Relaxed crystal structures

Mg2NbN3 (C2/c), relaxed in r2SCAN+rVV10:
{"group": "C2/c", "cell": {"a": 9.467, "b": 6.138, "c": 5.692, "beta": 117.84}, "sites": [["Mg", "8f", 0.1649, 0.0806, 0.0771], ["Nb", "4e", 0, 0.4105, 0.25], ["N", "4e", 0, 0.0989, 0.25], ["N", "8f", 0.1566, 0.4302, 0.0739]]}

Mg4Te3S (Pmn21), relaxed in r2SCAN+rVV10:
{"group": "Pmn2_1", "cell": {"a": 8.837, "b": 7.647, "c": 7.171}, "sites": [["Mg", "2a", 0, 0.1336, 0], ["Mg", "2a", 0, 0.8259, 0.4547], ["Mg", "4b", 0.2308, 0.6783, 0.0009], ["Te", "2a", 0, 0.1581, 0.6115], ["Te", "4b", 0.2481, 0.3301, 0.1127], ["S", "2a", 0, 0.8286, 0.1112]]}

Mg2SeS (R3m), relaxed in r2SCAN+rVV10:
{"group": "R3m", "cell": {"a": 4.091, "c": 20.058}, "sites": [["Mg", "3a", 0, 0, 0], ["Mg", "3a", 0, 0, 0.4927], ["Se", "3a", 0, 0, 0.6206], ["S", "3a", 0, 0, 0.1219]]}
